Relaxed point defects in Y5Ag2Bi (I4/mcm)

Each is one defect in a periodic cell, named by the atoms that it adds and removes. Nearby atoms may have rearranged, and its site needn't be the most stable one. Unless it was free, the lattice is the bulk crystal's, which may come from another functional.

One Bi vacancy (Ag16Bi7Y40), relaxed in r2SCAN:
63
Lattice="-8.1639 -8.1639 0 0 -16.3278 0 -16.3278 -16.3278 13.1922" pbc="T T T"
Y -4.082 -12.246 0.011
Y -4.082 -4.082 0.011
Ag -7.071 -21.53 0.051
Ag -2.962 -15.235 0.051
Ag -5.202 -9.256 0.051
Y -8.164 -8.164 0.054
Ag -1.093 -2.962 0.051
Y -9.438 -21.636 1.917
Y -6.911 -19.143 1.904
Y -2.856 -17.602 1.917
Y -5.349 -15.075 1.904
Y -9.417 -13.513 1.904
Y -6.89 -11.02 1.917
Y -2.815 -9.417 1.904
Y -5.308 -6.89 1.917
Bi -8.164 -16.328 3.298
Bi -4.082 -12.246 3.298
Bi -4.082 -4.082 3.298
Y -13.513 -25.745 4.692
Y -11.02 -23.218 4.679
Y -6.89 -21.636 4.679
Y -9.417 -19.143 4.692
Y -13.472 -17.602 4.679
Y -10.979 -15.075 4.692
Y -6.911 -13.513 4.692
Y -9.438 -11.02 4.679
Ag -11.126 -25.584 6.545
Ag -9.256 -21.53 6.545
Ag -15.235 -19.29 6.545
Ag -13.366 -15.235 6.545
Y -8.164 -8.164 6.542
Ag -15.223 -27.47 6.604
Y -16.328 -24.492 6.618
Ag -13.349 -23.386 6.604
Y -12.246 -20.41 6.585
Ag -11.143 -17.433 6.604
Ag -9.269 -13.349 6.604
Y -12.246 -12.246 6.585
Y -15.077 -29.846 8.485
Y -17.587 -27.334 8.499
Y -13.486 -25.751 8.499
Y -10.973 -23.241 8.485
Y -15.069 -21.65 8.499
Y -17.578 -19.137 8.485
Y -13.518 -17.578 8.485
Y -11.006 -15.069 8.499
Bi -16.328 -24.492 9.894
Bi -12.246 -20.41 9.894
Bi -16.328 -16.328 9.894
Bi -12.246 -12.246 9.894
Y -19.137 -33.906 11.303
Y -21.65 -31.397 11.289
Y -17.578 -29.846 11.303
Y -15.069 -27.334 11.289
Y -19.17 -25.751 11.289
Y -21.682 -23.241 11.303
Y -17.587 -21.65 11.289
Y -15.077 -19.137 11.303
Ag -21.513 -33.761 13.184
Ag -23.386 -29.677 13.184
Ag -17.433 -27.47 13.184
Y -16.328 -24.492 13.17
Ag -19.307 -23.386 13.184
